Relaxed point defects in ScSbO4 (I41md)

Each is one defect in a periodic cell, named by the atoms that it adds and removes. Nearby atoms may have rearranged, and its site needn't be the most stable one. Unless it was free, the lattice is the bulk crystal's, which may come from another functional.

One O vacancy (O63Sb16Sc16, charge +1, atomic moments summing to 0.7 μB), loosely relaxed in r2SCAN:
95
Lattice="6.6747 -6.6747 6.3825 6.6747 6.6747 6.3825 -6.6747 -6.6747 6.3825" pbc="T T T"
O 1.294 -0.04 1.697
O -0.002 -2.039 3.322
Sc 3.345 -0.002 4.725
O 1.276 0.089 4.731
Sb 0 -3.381 4.823
O -2.048 -3.349 4.875
O 2.047 -3.349 4.874
O 4.628 -3.339 4.888
O 4.639 3.359 4.879
O 0 -4.656 6.279
O -0.001 -2.078 6.278
Sc 0.001 -0.154 6.33
Sb -3.336 -3.346 6.436
Sb 3.334 -3.346 6.436
Sb 3.351 3.329 6.435
O -3.338 -5.398 6.477
O 3.337 -5.398 6.477
O 3.306 -1.291 6.471
O 3.375 1.282 6.473
O -2.03 -3.35 7.869
Sc -0.001 -3.378 7.938
O 2.029 -3.35 7.869
O 4.625 -3.325 7.879
Sc 6.674 -3.308 7.916
O 4.621 3.352 7.894
Sc 6.674 3.365 7.919
Sb -3.339 -6.685 8.032
Sb 3.338 -6.685 8.032
Sb 3.343 0.001 8.025
O 1.276 0.075 8.038
O -1.277 -6.701 8.082
O 1.276 -6.701 8.082
O 5.381 -6.714 8.079
O 5.39 -0.021 8.078
O 7.959 -0.021 8.078
O -3.32 -7.985 9.478
O 3.321 -7.985 9.479
O -3.332 -5.386 9.469
O 3.331 -5.386 9.468
Sc -3.322 -3.342 9.508
Sc 3.32 -3.342 9.508
O 3.302 -1.298 9.461
O 3.353 1.287 9.476
Sc 3.322 3.317 9.519
Sb 6.675 -6.662 9.627
Sb 0 -6.622 9.646
O 6.675 -4.655 9.561
O 0 -2.023 9.648
Sb 6.674 -0.012 9.627
O -0.001 -8.676 9.735
O -0.001 -4.599 9.675
O 6.674 -2.069 9.689
O 6.674 2.036 9.651
Sc 3.329 -6.676 11.108
O -1.297 -6.639 11.079
O 1.297 -6.639 11.079
O 5.398 -6.584 11.114
O 1.292 0.025 11.062
Sc 3.333 -0.012 11.109
O 5.381 -0.028 11.07
O 7.968 -0.028 11.07
Sc 10.016 -0.012 11.109
Sb 6.674 -3.367 11.192
Sb 0 -3.301 11.229
Sb 0 -10.017 11.26
O 2.046 -10.014 11.27
O 4.59 -3.365 11.271
O 8.758 -3.365 11.271
O 2.035 -3.315 11.262
O -0.001 -11.305 12.694
O 0 -8.695 12.664
Sc 0 -6.647 12.715
O 0 -4.604 12.673
O 6.674 -2.095 12.694
O 0 -2.019 12.675
Sc 6.674 -0.014 12.701
Sb 3.323 -3.346 12.818
O 3.367 -7.966 12.853
O 3.297 -5.392 12.856
O 3.363 -1.301 12.867
O 9.986 -1.301 12.867
O 4.685 -3.437 14.218
O 8.664 -3.437 14.219
O 2.048 -10 14.261
O 2.053 -3.322 14.277
Sb 3.331 -6.674 14.407
O 5.399 -6.6 14.42
Sc 6.674 -3.12 14.444
O 3.372 -7.973 15.843
O 3.322 -5.388 15.858
Sc 3.353 -3.357 15.902
Sb 6.674 -6.64 16.002
O 6.674 -4.577 16.056
O 5.382 -6.65 17.445
Sc 6.675 -6.662 19.096

One Sc vacancy (O64Sb16Sc15, charge -3), loosely relaxed in r2SCAN:
95
Lattice="6.6747 -6.6747 6.3825 6.6747 6.6747 6.3825 -6.6747 -6.6747 6.3825" pbc="T T T"
O 1.33 0 1.762
Sb 0.003 0.001 3.196
O 0.002 -2.054 3.308
O 1.293 0.001 4.688
Sc 3.335 0 4.734
Sb 0.002 -3.355 4.828
O -2.043 -3.339 4.889
O 2.047 -3.34 4.889
O 4.602 -3.322 4.882
O 4.603 3.325 4.881
O 0.002 -4.633 6.291
O 0.003 -2.051 6.273
Sc 0.002 0.001 6.321
Sb -3.338 -3.345 6.441
Sb 3.341 -3.345 6.441
O -3.282 -5.38 6.498
O 3.287 -5.38 6.498
O 3.342 -1.29 6.482
O 3.344 1.291 6.481
Sc 6.677 -3.515 7.845
Sc 6.677 3.521 7.844
O 4.627 -3.353 7.886
O -2.037 -3.314 7.882
Sc 0.002 -3.323 7.929
O 2.041 -3.316 7.882
O 4.627 3.359 7.885
Sb -3.385 -6.674 8.049
Sb 3.389 -6.674 8.048
Sb 3.326 0 8.045
O -1.292 -6.675 8.083
O 1.297 -6.673 8.084
O 5.349 -6.676 8.145
O 1.288 0.003 8.058
O 5.384 -0.002 8.068
O 7.969 0.001 8.068
O -3.291 -7.979 9.498
O 3.294 -7.979 9.499
O -3.291 -5.37 9.498
O 3.297 -5.37 9.498
Sc 3.343 -3.33 9.522
O 3.388 -1.308 9.466
O 3.397 1.309 9.464
Sc 3.344 3.331 9.522
Sb 0.002 -6.674 9.632
O 0.005 -2.071 9.647
Sb 6.676 0.001 9.623
O 6.675 2.057 9.65
O 0.003 -8.727 9.682
O 0 -4.62 9.683
O 6.676 -4.62 9.69
O 6.676 -2.056 9.65
Sb 0.001 0.001 9.703
O 1.4 0.01 10.937
O -1.293 -6.674 11.079
O 1.298 -6.672 11.079
Sc 3.344 -6.674 11.117
O 5.386 -6.674 11.07
Sc 3.291 0.001 11.143
O 5.385 0 11.071
O 7.968 0.001 11.07
Sc 10.062 0 11.143
Sb 0.002 -10.045 11.243
Sb 0.002 -3.303 11.244
Sb 6.677 -3.318 11.21
O 2.076 -10 11.263
O 2.077 -3.353 11.263
O 4.632 -3.333 11.271
O 8.722 -3.333 11.271
O 0 -11.323 12.627
O 0.006 -2.023 12.625
O 0.004 -8.709 12.67
Sc 0.002 -6.674 12.725
O 0 -4.638 12.672
O 6.676 -4.622 12.654
O 6.678 -2.039 12.673
Sc 6.677 0.001 12.705
Sb 3.336 -3.329 12.823
Sb 10.016 -3.329 12.823
O 3.334 -7.965 12.864
O 3.336 -5.384 12.864
O 3.391 -1.294 12.88
O 9.959 -1.294 12.88
O 2.052 -10.03 14.268
O 4.638 -3.358 14.264
O 8.716 -3.361 14.265
O 2.052 -3.319 14.268
Sc 6.677 -3.349 14.311
Sb 3.351 -6.674 14.428
O 5.39 -6.674 14.44
O 3.287 -7.983 15.847
O 3.287 -5.366 15.848
Sc 3.335 -10.005 15.905
Sc 3.336 -3.344 15.905
O 6.672 -4.601 16.029
O 5.278 -6.675 17.32

One Sc vacancy (O64Sb16Sc15, charge -2, atomic moments summing to 0.8 μB), loosely relaxed in r2SCAN:
95
Lattice="6.6747 -6.6747 6.3825 6.6747 6.6747 6.3825 -6.6747 -6.6747 6.3825" pbc="T T T"
O 1.33 0 1.754
Sb 0.002 0.001 3.19
O 0.002 -2.057 3.304
O 1.294 0.001 4.681
Sc 3.335 0 4.734
Sb 0.002 -3.353 4.828
O -2.045 -3.342 4.887
O 2.049 -3.343 4.886
O 4.609 -3.336 4.886
O 4.611 3.341 4.887
O 0.002 -4.634 6.288
O 0.003 -2.05 6.272
Sc 0.002 0.001 6.306
Sb -3.333 -3.345 6.441
Sb 3.336 -3.345 6.441
O -3.281 -5.383 6.495
O 3.286 -5.383 6.495
O 3.343 -1.291 6.483
O 3.345 1.292 6.483
Sc 6.676 -3.498 7.863
O 4.631 -3.359 7.88
O -2.038 -3.312 7.885
Sc 0.002 -3.324 7.922
O 2.041 -3.313 7.885
O 4.633 3.362 7.879
Sc 6.676 3.5 7.865
Sb 3.332 -0.001 8.04
Sb -3.383 -6.673 8.052
O -1.293 -6.675 8.086
O 1.297 -6.674 8.086
Sb 3.388 -6.674 8.052
O 5.349 -6.676 8.136
O 1.292 0.002 8.056
O 5.383 0.002 8.071
O 7.971 0.004 8.071
O -3.292 -7.98 9.499
O 3.295 -7.98 9.499
O -3.29 -5.368 9.5
O 3.296 -5.368 9.5
Sc -3.338 -3.336 9.523
Sc 3.342 -3.336 9.523
O 3.37 -1.3 9.476
O 3.371 1.3 9.477
Sc 3.343 3.338 9.523
Sb 0.002 -6.675 9.634
O 0.003 -2.06 9.649
Sb 6.676 0.001 9.619
O 6.676 2.055 9.649
O 0.003 -8.729 9.677
O 0.001 -4.62 9.675
O 6.676 -4.617 9.687
O 6.677 -2.053 9.65
Sb 0.003 0.002 9.659
O 1.374 0.008 10.96
O -1.292 -6.674 11.082
O 1.296 -6.672 11.081
Sc 3.344 -6.674 11.116
O 5.385 -6.675 11.064
O 5.387 0 11.072
O 7.965 0.002 11.072
Sb 0.002 -10.03 11.232
Sb 0.002 -3.32 11.228
Sb 6.677 -3.32 11.21
Sc 3.32 -0.001 11.151
Sc 10.031 -0.002 11.151
O 2.07 -10.012 11.268
O 2.068 -3.336 11.27
O 4.63 -3.33 11.27
O 8.724 -3.331 11.269
O 0.001 -11.345 12.612
O 0.005 -1.999 12.609
O 0.004 -8.718 12.676
Sc 0.003 -6.672 12.721
O 0.001 -4.625 12.677
O 6.676 -4.623 12.654
O 6.678 -2.039 12.671
Sc 6.677 0.001 12.72
Sb 3.342 -3.33 12.823
Sb 10.01 -3.33 12.823
O 3.334 -7.966 12.865
O 3.335 -5.383 12.866
O 3.39 -1.293 12.878
O 9.961 -1.293 12.878
O 2.048 -10.036 14.263
O 4.636 -3.361 14.268
O 8.717 -3.363 14.269
O 2.046 -3.315 14.262
Sc 6.677 -3.348 14.305
Sb 3.347 -6.675 14.423
O 5.387 -6.675 14.439
O 3.307 -7.975 15.859
O 3.312 -5.375 15.86
Sc 3.337 -3.336 15.905
O 6.674 -4.612 16.03
O 5.305 -6.673 17.343

One Sb vacancy (O64Sb15Sc16, charge -5), loosely relaxed in r2SCAN:
95
Lattice="6.6747 -6.6747 6.3825 6.6747 6.6747 6.3825 -6.6747 -6.6747 6.3825" pbc="T T T"
Sc 0.002 0 0.093
O 1.467 -0.001 1.404
O -0.004 -2.179 3.338
Sc 3.26 0 4.713
Sb 0.001 -3.316 4.834
O -2.065 -3.32 4.901
O 2.068 -3.319 4.899
O 4.626 -3.335 4.883
O 1.441 -0.014 4.896
O 4.626 3.335 4.883
Sc 0.004 -0.001 6.119
O 0.002 -4.634 6.272
O 0.001 -2.082 6.333
O -3.184 -5.353 6.425
O 3.185 -5.353 6.425
Sb -3.328 -3.334 6.443
Sb 3.329 -3.335 6.443
O 3.426 -1.308 6.512
O 3.421 1.307 6.511
O 5.21 -6.674 7.784
O 4.629 -3.393 7.873
O -2.042 -3.297 7.903
Sc 0.001 -3.312 7.92
O 2.045 -3.296 7.904
O 4.629 3.39 7.872
Sb -3.344 -6.675 7.998
Sb 3.346 -6.674 7.999
Sc 6.676 -3.511 8
Sb 3.329 0 8.031
Sc 6.676 3.51 8.001
O -1.267 -6.673 8.064
O 1.269 -6.675 8.064
O 1.296 0 8.092
O 5.374 0.001 8.065
O 7.977 0 8.067
O -3.249 -7.983 9.439
O 3.257 -7.983 9.44
O -3.253 -5.367 9.44
O 3.255 -5.367 9.44
Sc 3.375 -3.368 9.526
O 3.364 -1.305 9.479
O 3.364 1.304 9.479
Sc 3.377 3.368 9.526
Sb 0.001 -6.676 9.638
Sb 0.001 -0.001 9.637
Sb 6.675 0 9.61
O 0 -8.726 9.672
O 0 -4.625 9.673
O 6.677 -4.496 9.72
O 0 -2.067 9.685
O 6.675 -1.988 9.655
O 6.676 1.988 9.656
O -1.279 -6.676 11.082
O 1.281 -6.676 11.081
Sc 3.418 -6.675 11.095
O 1.308 -0.001 11.058
Sc 3.332 -0.001 11.119
O 5.38 -0.001 11.068
O 7.971 -0.001 11.068
Sc 10.02 0 11.119
Sb 0.002 -9.989 11.247
Sb 0.001 -3.361 11.247
Sb 6.676 -3.358 11.216
O 2.051 -10.009 11.264
O 5.234 -6.67 11.29
O 4.609 -3.356 11.283
O 8.743 -3.354 11.282
O 2.051 -3.339 11.264
O 0.002 -11.306 12.637
O 0.002 -2.045 12.638
O 0.002 -8.726 12.707
Sc 0.003 -6.675 12.708
O 0.001 -4.625 12.707
O 6.683 -4.594 12.713
O 6.675 -2.042 12.656
Sc 6.676 0 12.691
Sb 3.346 -3.341 12.825
Sb 10.003 -3.34 12.826
O 3.492 -1.323 12.808
O 9.859 -1.322 12.809
O 3.25 -7.983 12.894
O 3.247 -5.367 12.894
O 2.048 -10.068 14.256
O 4.633 -3.382 14.284
Sc 6.677 -3.367 14.302
O 8.72 -3.378 14.288
O 2.048 -3.281 14.257
Sb 3.348 -6.675 14.412
O 5.381 -6.674 14.476
Sc 3.304 -10.042 15.908
O 3.314 -7.979 15.861
O 3.314 -5.371 15.861
Sc 3.305 -3.308 15.908
O 6.675 -4.609 16.069
O 5.369 -6.676 17.441

One Sb vacancy (O64Sb15Sc16, charge -4, atomic moments summing to 0.8 μB), loosely relaxed in r2SCAN:
95
Lattice="6.6747 -6.6747 6.3825 6.6747 6.6747 6.3825 -6.6747 -6.6747 6.3825" pbc="T T T"
Sc 0.002 0 0.1
O 1.46 0 1.426
O -0.002 -2.173 3.344
Sc 3.315 0 4.694
Sb 0.001 -3.324 4.832
O -2.063 -3.32 4.898
O 2.066 -3.32 4.896
O 4.625 -3.328 4.882
O 1.388 -0.011 4.878
O 4.624 3.328 4.882
Sc 0.002 -0.002 6.216
O 0.002 -4.633 6.275
O 0.001 -2.073 6.33
O -3.189 -5.355 6.428
O 3.19 -5.355 6.428
Sb -3.325 -3.338 6.439
Sb 3.326 -3.338 6.439
O 3.376 -1.293 6.488
O 3.376 1.293 6.487
O 5.217 -6.674 7.806
O 4.626 -3.375 7.869
O -2.042 -3.301 7.902
Sc 0.001 -3.318 7.923
O 2.044 -3.301 7.903
O 4.627 3.375 7.868
Sb -3.35 -6.675 7.994
Sb 3.352 -6.674 7.994
Sc 6.676 -3.51 8
Sb 3.33 0 8.032
Sc 6.676 3.507 8
O -1.274 -6.673 8.066
O 1.276 -6.675 8.066
O 1.294 0.001 8.096
O 5.371 0 8.057
O 7.98 0 8.058
O -3.264 -7.974 9.455
O 3.27 -7.973 9.456
O -3.267 -5.376 9.457
O 3.269 -5.376 9.457
Sc 3.372 -3.359 9.524
O 3.359 -1.303 9.475
O 3.36 1.303 9.475
Sc 3.374 3.359 9.524
Sb 0.001 -6.675 9.627
O 6.675 -1.989 9.65
Sb 6.675 -0.001 9.611
O 0 -8.72 9.674
O 0.001 -4.631 9.675
O 6.676 -4.504 9.727
O 0.001 -2.066 9.686
Sb 0.001 -0.001 9.653
O 6.675 1.987 9.651
O -1.282 -6.676 11.078
O 1.284 -6.676 11.077
Sc 3.363 -6.675 11.078
O 1.31 -0.001 11.066
Sc 3.333 0 11.12
O 5.379 -0.001 11.066
O 7.972 -0.002 11.066
Sc 10.018 0 11.12
Sb 0.002 -9.991 11.248
Sb 0.001 -3.358 11.248
Sb 6.676 -3.352 11.214
O 2.053 -10.002 11.264
O 5.286 -6.673 11.268
O 4.612 -3.356 11.28
O 8.741 -3.354 11.279
O 2.053 -3.346 11.264
O 0.002 -11.305 12.641
O 0.002 -2.045 12.642
O 0.002 -8.72 12.703
Sc 0.002 -6.675 12.721
O 0.002 -4.63 12.702
O 6.68 -4.604 12.71
O 6.676 -2.044 12.658
Sc 6.676 -0.001 12.686
Sb 3.35 -3.337 12.822
Sb 10.001 -3.337 12.822
O 3.487 -1.32 12.811
O 9.865 -1.32 12.812
O 3.299 -7.969 12.871
O 3.296 -5.381 12.871
O 2.051 -10.051 14.252
O 4.633 -3.377 14.284
Sc 6.677 -3.361 14.305
O 8.72 -3.374 14.286
O 2.051 -3.298 14.252
Sb 3.346 -6.674 14.414
O 5.383 -6.674 14.479
Sc 3.306 -10.034 15.906
O 3.318 -7.978 15.857
O 3.317 -5.372 15.858
Sc 3.307 -3.315 15.906
O 6.675 -4.609 16.069
O 5.367 -6.676 17.449

One interstitial O atom (O65Sb16Sc16, charge -2), loosely relaxed in r2SCAN:
97
Lattice="6.6747 -6.6747 6.3825 6.6747 6.6747 6.3825 -6.6747 -6.6747 6.3825" pbc="T T T"
O 1.336 0.036 1.678
Sc 3.073 -3.231 3.14
Sc -3.091 -3.257 3.162
O -1.178 -2.404 3.328
O 1.031 -2.066 3.317
Sb 0.099 -0.18 3.258
Sb -0.043 -3.289 4.73
Sc 3.382 0.041 4.732
O 1.341 0.122 4.738
O 4.633 -3.31 4.86
O 4.624 3.352 4.871
O -2.14 -3.647 5.05
O 2.093 -3.503 4.987
O 0.027 -4.604 6.222
O -0.011 -2.026 6.225
Sc 0.026 0.022 6.328
Sb 3.377 -3.332 6.441
O -3.423 -5.395 6.534
O 3.439 -5.386 6.516
O 3.359 -1.279 6.476
O 3.309 1.278 6.465
O 4.63 3.276 7.732
Sc 6.671 -3.359 7.938
O -2.043 -3.325 7.893
Sc 0.004 -3.339 7.857
O 2.055 -3.318 7.879
O 4.643 -3.297 7.904
Sb -3.29 -6.665 8.035
Sb 3.368 -6.676 8.033
O -1.242 -6.606 8.048
Sb 3.359 0.017 8.03
Sc 6.638 3.496 8.025
O 5.441 -6.756 8.093
O 1.308 -6.597 8.052
O 1.305 -0.002 8.075
O 5.408 -0.01 8.065
O 8 -0.036 8.056
O 3.374 1.336 9.441
O -3.141 -7.924 9.485
O 3.172 -7.927 9.481
O -3.31 -5.353 9.473
O 3.401 -5.358 9.463
Sc -3.287 -3.307 9.528
Sc 3.307 -3.303 9.519
O 3.351 -1.257 9.496
Sb 0.035 -6.633 9.621
Sb 0.025 0.016 9.632
Sb 6.713 -0.007 9.611
O 6.786 1.996 9.621
O 0.012 -8.668 9.66
O 6.68 -4.661 9.667
O 0.022 -4.588 9.662
O 6.678 -2.051 9.661
O 0.018 -2.035 9.67
O 5.435 -6.712 11.049
O -1.253 -6.608 11.076
O 1.326 -6.607 11.077
Sc 3.373 -6.647 11.1
O 1.328 0.035 11.067
O 5.41 0.013 11.053
O 8.007 -0.034 11.061
Sc 3.378 0.125 11.11
Sc 10.038 0.093 11.103
Sb 0 -9.971 11.211
Sb 6.674 -3.367 11.199
Sb 0.007 -3.321 11.249
O 4.635 -3.343 11.241
O 8.717 -3.344 11.238
O 2.032 -9.98 11.264
O 2.066 -3.33 11.258
O 6.677 -2.038 12.632
O -0.005 -11.28 12.663
O -0.002 -8.69 12.673
Sc 0.028 -6.625 12.714
O 0.008 -4.595 12.698
O 6.648 -4.616 12.688
O 0.012 -1.993 12.66
Sc 0.042 0.036 12.711
Sc 6.712 0.031 12.683
O 3.408 -5.388 12.842
Sb 3.381 -3.318 12.809
Sb 9.959 -3.329 12.799
O 3.388 -1.264 12.841
O 10.001 -1.263 12.84
Sb 3.286 -10.013 12.852
O 3.365 -7.953 12.86
O 2.024 -3.364 14.147
O 2.03 -9.965 14.311
O 4.613 -3.301 14.297
Sc 6.672 -3.296 14.314
O 8.721 -3.31 14.277
Sb 3.365 -6.648 14.414
O 5.414 -6.664 14.46
O 3.332 -5.325 15.831
O 3.384 -7.93 15.872
O 6.685 -4.605 16.047
O 5.405 -6.645 17.457

One interstitial O atom (O65Sb16Sc16, charge -1, atomic moments summing to 0.9 μB), loosely relaxed in r2SCAN:
97
Lattice="6.6747 -6.6747 6.3825 6.6747 6.6747 6.3825 -6.6747 -6.6747 6.3825" pbc="T T T"
O 1.35 0.301 1.628
O 0.775 -1.763 2.897
Sc -3.095 -3.281 3.166
Sb 0.087 0.078 3.195
O -0.999 -2.461 3.473
Sc 3.368 0.009 4.732
O 1.332 0.135 4.705
Sb -0.066 -3.445 4.878
O 2.013 -3.345 4.893
O 4.605 -3.301 4.862
O 4.63 3.376 4.89
O -2.133 -3.668 5.049
O -0.034 -2.059 6.247
Sc 0.02 -0.005 6.292
O 0.056 -4.668 6.357
Sb 3.327 -3.322 6.423
O -3.35 -5.395 6.517
O 3.349 -5.369 6.472
O 3.336 -1.275 6.477
O 3.345 1.285 6.468
O 4.65 3.317 7.778
O -2.052 -3.326 7.896
Sc -0.014 -3.301 7.939
O 2.036 -3.302 7.878
O 4.619 -3.309 7.872
Sc 6.652 -3.307 7.902
Sb 3.361 -6.657 8.026
Sb -3.313 -6.649 8.037
Sb 3.361 0.018 8.033
Sc 6.67 3.434 7.996
O -1.262 -6.671 8.075
O 5.415 -6.668 8.056
O 1.309 -6.645 8.078
O 1.306 0.006 8.065
O 5.418 -0.011 8.074
O 8.005 -0.041 8.06
O 3.388 1.332 9.449
O -3.317 -7.952 9.464
O 3.277 -7.941 9.47
O -3.257 -5.363 9.497
O 3.372 -5.352 9.462
Sc -3.298 -3.33 9.538
Sc 3.322 -3.303 9.513
O 3.357 -1.261 9.493
Sc 9.932 3.348 9.498
Sb 0.025 -6.648 9.631
Sb 0.025 0.02 9.624
Sb 6.722 -0.021 9.625
O 0.003 -8.693 9.66
O 0.006 -4.597 9.681
O 6.657 -4.576 9.656
O 0.028 -2.032 9.688
O 6.672 -2.046 9.671
O 6.816 1.979 9.67
O 5.437 -6.664 11.008
O -1.265 -6.657 11.078
Sc 3.378 -6.654 11.096
O 1.327 -6.63 11.073
O 8.008 -0.055 11.084
O 5.422 0.015 11.075
Sc 10.047 0.006 11.108
O 1.333 0.051 11.053
Sc 3.382 0.092 11.116
Sb 0.004 -9.975 11.204
Sb 6.674 -3.336 11.224
O 2.041 -9.984 11.257
Sb 0.013 -3.318 11.257
O 2.068 -3.343 11.262
O 4.637 -3.321 11.254
O 8.718 -3.333 11.258
O -0.028 -11.266 12.645
O 0.002 -8.685 12.657
Sc 0.03 -6.63 12.714
O 0.003 -4.604 12.691
O 6.66 -4.628 12.673
O 6.691 -2.052 12.672
O 0.053 -1.998 12.673
Sc 0.054 0.041 12.701
Sc 6.712 -0.025 12.719
O 3.37 -7.969 12.846
O 3.416 -5.397 12.844
Sb 3.368 -3.328 12.812
Sb 9.983 -3.335 12.815
Sb 3.278 -10.025 12.859
O 3.339 -1.277 12.859
O 10.009 -1.269 12.86
O 2.058 -3.444 14.207
O 2.02 -9.986 14.314
O 4.641 -3.31 14.277
Sc 6.704 -3.337 14.319
O 8.748 -3.331 14.3
Sb 3.372 -6.673 14.405
O 5.42 -6.685 14.449
O 3.379 -7.961 15.855
O 3.366 -5.376 15.852
O 6.661 -4.61 16.047
O 5.411 -6.665 17.455

One interstitial Sc atom (O64Sb16Sc17, charge +3), loosely relaxed in r2SCAN:
97
Lattice="6.6747 -6.6747 6.3825 6.6747 6.6747 6.3825 -6.6747 -6.6747 6.3825" pbc="T T T"
O 1.3 0.044 1.72
O -0.1 -2.068 3.181
O 1.329 -0.054 4.739
Sc 3.368 -0.072 4.729
O -2.101 -3.286 4.866
Sb -0.041 -3.3 4.862
O 2.011 -3.256 4.875
O 4.6 -3.319 4.899
O 4.606 3.353 4.911
O -0.031 -4.608 6.288
O -0.057 -2.016 6.296
O 3.25 -5.358 6.43
Sb 3.295 -3.3 6.437
Sb 3.275 3.22 6.401
O -3.369 -5.382 6.474
O 3.362 -1.286 6.508
O 3.273 1.241 6.457
O 6.566 4.565 6.484
O 4.589 -3.407 7.885
Sc 6.632 -3.385 7.924
O -2.068 -3.343 7.894
Sc -0.034 -3.343 7.933
O 2.012 -3.344 7.888
Sc 6.915 2.663 7.926
O 4.647 3.055 7.881
Sb 3.194 -6.476 8.032
Sb 3.35 0 8.043
Sc 5.232 4.91 8.008
O 1.251 -6.679 8.078
Sb -3.311 -6.644 8.052
O -1.285 -6.632 8.093
O 5.423 -6.425 8.077
O 1.293 -0.008 8.09
O 5.418 0.091 8.084
O 7.938 0.239 8.094
O 3.573 -7.981 9.305
O -3.328 -7.975 9.453
O -3.351 -5.377 9.521
Sc 3.294 -3.297 9.528
O 3.394 -1.291 9.468
O 3.307 1.281 9.504
O 3.257 -5.357 9.566
O 6.666 -2.052 9.648
O -0.027 -8.724 9.657
Sb -0.023 -6.657 9.651
Sb 6.776 -6.524 9.687
O 0.004 -4.616 9.692
O 6.739 -4.555 9.718
O -0.033 -2.042 9.694
Sb 6.684 -0.056 9.678
O 6.68 1.99 9.808
O 1.337 -6.805 11.025
O 5.412 -6.647 11.047
O 1.333 -0.054 11.031
O -1.285 -6.716 11.103
Sc 3.378 -6.729 11.139
O 7.992 -0.075 11.116
Sc 10.047 -0.055 11.109
Sc 3.369 -0.046 11.134
O 5.378 -0.035 11.094
Sb -0.045 -9.989 11.213
Sb -0.022 -3.299 11.234
O 2.008 -9.954 11.291
O 4.617 -3.303 11.255
Sb 6.653 -3.276 11.257
O 8.705 -3.256 11.271
O 2.017 -3.22 11.303
O 0.054 -4.738 12.505
O 0.011 -11.299 12.634
O -0.043 -8.75 12.703
Sc 0.039 -6.777 12.687
Sc 6.687 -6.658 12.746
O 6.696 -4.614 12.654
O 6.642 -2.013 12.709
Sc 6.64 0.035 12.717
Sc 0.192 0.09 12.651
Sb 3.316 -10 12.839
O 3.342 -5.376 12.83
Sb 3.355 -3.317 12.811
O 3.299 -7.941 12.893
O 3.318 -1.275 12.897
O 10.249 -1.305 13.003
O 2.008 -10.02 14.264
O 2.064 -3.373 14.269
O 4.625 -3.36 14.265
Sc 6.642 -3.339 14.307
O 8.719 -3.312 14.253
Sb 3.35 -6.624 14.422
O 5.387 -6.648 14.463
O 3.295 -7.954 15.826
Sc 3.301 -10.006 15.888
O 3.378 -5.377 15.91
Sc 3.362 -3.331 15.927
Sb 6.667 -6.667 16.006
Sc 9.829 -3.428 15.97
O 6.702 -4.621 16.063
O 5.427 -6.704 17.503

One interstitial Sb atom (O64Sb17Sc16, charge +5), loosely relaxed in r2SCAN:
97
Lattice="6.6747 -6.6747 6.3825 6.6747 6.6747 6.3825 -6.6747 -6.6747 6.3825" pbc="T T T"
O 1.307 -0.305 1.863
O -0.173 -2.098 3.247
Sb 1.747 -1.824 3.172
O 1.31 -0.296 4.433
O 2.006 -3.164 4.646
Sc 3.467 0.264 4.823
Sb -0.181 -3.492 4.913
O -2.127 -3.364 4.903
O 4.613 3.303 4.889
O 4.668 -3.299 5.029
O -0.014 -2.086 6.219
O 0.076 -4.686 6.348
O -3.428 -5.337 6.448
O 3.246 -5.307 6.445
O 3.267 -1.205 6.434
Sc 0.014 -0.059 6.383
Sb 3.341 -3.257 6.479
O 3.262 1.363 6.51
O -2.055 -3.365 7.839
Sc 6.533 3.057 7.836
O 4.608 3.353 7.847
Sb -3.159 -6.547 7.941
O 4.624 -3.275 7.905
Sc 6.656 -3.282 7.914
O 2.021 -3.25 7.868
O -1.226 -6.637 8.05
Sb 3.282 -6.601 8.02
O 5.351 -6.556 7.994
Sc -0.011 -3.354 7.956
Sb 3.307 0.05 8.047
O 1.286 -6.686 8.099
O 7.925 0.035 8.106
O 1.245 0.065 8.099
O 5.365 0.064 8.056
O -3.376 -5.388 9.442
Sc 3.345 -9.941 9.508
O -3.096 -8.001 9.476
O 3.441 -7.892 9.468
O 3.365 -5.322 9.474
Sc 3.342 -3.273 9.53
O 3.328 -1.247 9.471
O 3.331 1.356 9.47
Sb 0.018 -6.692 9.635
Sb 6.391 -6.451 9.612
Sb 6.614 -0.035 9.642
O -0.1 -8.763 9.668
O 0.014 -4.632 9.679
O 6.714 -4.565 9.661
O -0.034 -2.05 9.663
O 6.619 -2.049 9.681
O 6.595 2.028 9.701
O 7.959 -0.013 11.031
O 1.259 0.054 11.024
O -1.288 -6.664 11.073
O 1.291 -6.746 11.064
Sc 3.276 -6.604 11.115
O 5.363 0.012 11.128
Sc 9.982 -0.027 11.127
Sc 3.313 0.058 11.07
O 2.046 -9.987 11.234
O 5.351 -6.603 11.168
Sb -0.014 -3.323 11.211
Sb 6.669 -3.292 11.243
O 8.726 -3.288 11.237
Sb 0.058 -10.018 11.271
O 2.043 -3.272 11.294
O 4.625 -3.329 11.276
O 0.052 -4.69 12.585
O 6.815 -4.696 12.576
O 0.064 -11.333 12.704
O 0.036 -8.714 12.68
Sc 0.041 -6.718 12.727
O 0.026 -2.109 12.734
O 6.709 -2.063 12.712
Sc 6.768 -0.052 12.696
Sc 0.02 -0.049 12.662
Sb 3.273 -9.952 12.833
O 3.3 -7.923 12.836
Sb 3.316 -3.291 12.803
Sb 9.978 -3.255 12.801
O 3.179 -5.313 12.91
O 3.29 -1.249 12.905
O 9.984 -1.23 12.871
O 4.722 -3.369 14.091
O 2.023 -9.966 14.293
Sc 6.775 -3.412 14.266
O 8.735 -3.263 14.285
Sb 3.285 -6.682 14.399
O 5.354 -6.663 14.416
O 2.069 -3.197 14.545
O 3.355 -7.955 15.843
Sc 3.351 -9.957 15.888
O 3.341 -5.399 15.863
Sc 4.079 -3.639 15.912
Sb 6.605 -6.691 16.006
O 6.361 -4.595 16.074
O 5.357 -6.735 17.492
